Relaxed surfaces of MoGe2 (I4/mmm)

Miller indices refer to the conventional cell with roughly a = 3.3 Å, c = 8.2 Å. A slab's termination, or an adsorbate's site, needn't be the most stable one. Unless it was free, the lattice is the bulk crystal's, which may come from another functional.

A (001) slab with C added as an adsorbate (CGe24Mo12), relaxed in r2SCAN with the first 20 atoms held:
37
Lattice="6.6379 0 0 0 6.6379 0 0 0 25.4206" pbc="T T F"
Ge 0 0 6.059
Ge 3.319 0 6.059
Ge 0 3.319 6.059
Ge 3.319 3.319 6.059
Mo 1.659 1.659 7.401
Mo 4.978 1.659 7.401
Mo 1.659 4.978 7.401
Mo 4.978 4.978 7.401
Ge 0 0 8.68
Ge 3.319 0 8.68
Ge 0 3.319 8.68
Ge 3.319 3.319 8.68
Ge 1.659 1.659 10.127
Ge 4.978 1.659 10.127
Ge 1.659 4.978 10.127
Ge 4.978 4.978 10.127
Mo 0 0 11.46
Mo 3.319 0 11.46
Mo 0 3.319 11.46
Mo 3.319 3.319 11.46
Ge 1.644 1.659 12.792
Ge 4.994 1.659 12.792
Ge 1.649 4.978 12.8
Ge 4.989 4.978 12.8
Ge 3.319 3.33 14.243
Ge 3.319 6.627 14.243
Ge 0 3.367 14.284
Ge 0 6.59 14.284
Mo 1.6 1.659 15.5
Mo 5.038 1.659 15.5
Mo 1.66 4.978 15.569
Mo 4.977 4.978 15.569
C 0 1.659 16.814
Ge 3.319 3.337 16.845
Ge 3.319 6.62 16.845
Ge 0 3.554 17.235
Ge 0 6.403 17.235
